Monoclinic MgZnSi2P4O16 from first principles

This crystal was modelled from MgSnP2O8 (C2/m; itself a constructed crystal) by replacing 50% of the Mg by Zn in an ordered pattern, then replacing Sn by Si.

Method
Structure relaxed by r2SCAN in the program VASP. Also run on that structure: the hybrid HSE06 (VASP). Relaxed separately: PBEsol (GPAW).

Computing times, on virtual CPUs of a shared Intel Xeon server
Method | k-points | One run
r2SCAN (VASP) | 4×3×4 | not given
PBEsol (GPAW) | 4×3×4 | 6.2 min on 8 CPUs
mBJ (VASP) | 4×3×4 | not given
mBEEF (VASP) | 4×3×4 | not given
HSE06 (VASP) | 3×2×3 | not given
HSE06+BSE (VASP) | 4×3×4 | not given
One run is the wall time to compute the 24-atom cell from scratch, at fixed geometry with those k-points, plus any analysis of its bands, orbitals and charges, which differs between methods. Semilocal runs correct the energies, forces and stresses of HSE06 (VASP) for a coarse k-mesh, and a single run's time leaves them out. The time of a method with +BSE in its name includes its semilocal bands and screening, but not the run whose gap it borrows.

The formation energy's elemental references include orthorhombic P. The HSE06 k-mesh is coarse, which can put its gap about 0.05 eV off.

Structure
Monoclinic, C2/m (No. 12), with a = 14.503 Å, b = 5.040 Å, c = 7.561 Å, β = 119.3°
O 4i (0.0298, 0, 0.779), 4i (0.5314, 0, 0.275), 4i (0.2291, 0, 0.006), 4i (0.2714, 0, 0.493), 8j (0.1496, 0.250, 0.182), 8j (0.3553, 0.247, 0.320)
Zn 2a (0, 0, 0)
Mg 2d (0, 1/2, 1/2)
P 4i (0.1359, 0, 0.792), 4i (0.6373, 0, 0.290)
Si 4i (0.2507, 0, 0.250)

Mg has 6 O at 1.96 to 2.24 Å; Zn has 6 O at 1.92 to 2.29 Å; Si has 6 O at 1.71 to 1.83 Å.

Stability
At 0 K, the machine-learned potential SevenNet-0 finds no imaginary vibration in a supercell of 48 atoms.

Properties
Property | Method and value
Band gap (eV) | r2SCAN gives 5.13, HSE06 gives 6.38, PBEsol gives 4.17
Formation energy (eV/atom) | r2SCAN gives −2.557, PBEsol gives −2.328
Volume per atom (Å³) | r2SCAN gives 10.05, PBEsol gives 10.21
Harmonic-mean electron mass (m_e) | r2SCAN gives 0.512, PBEsol gives 0.481
Harmonic-mean hole mass (m_e) | r2SCAN gives 1.66, PBEsol gives 1.65

In r2SCAN the gap is indirect; the valence edge is mainly O p; the conduction edge is mainly O s and Zn s. Excitons were added by the Bethe-Salpeter equation (HSE06+BSE, in VASP), on r2SCAN bands moved rigidly to the gap of HSE06. In tests, such excitons' binding energies lay 10 to 90% above those of published calculations. The ions are held still. In a polar crystal their screening weakens the real binding, at times severalfold if it is well under 1 eV. The equation's k-mesh and limited bands can put its refractive index 5% off, or 10% near the absorption edge. HSE06's gap is often 1 to 3 eV too narrow in a wide-gap crystal, and about 1 eV in a thin film, which puts the excitons too low by as much, and an index up to 15% too high. In HSE06+BSE, the lowest direct exciton's binding energy is 1.16 eV, the lowest bright exciton's energy is 5.63 eV and the mean refractive index at 589 nm is 1.70. The binding energy counts from the smallest direct gap, and that exciton is dark or weak.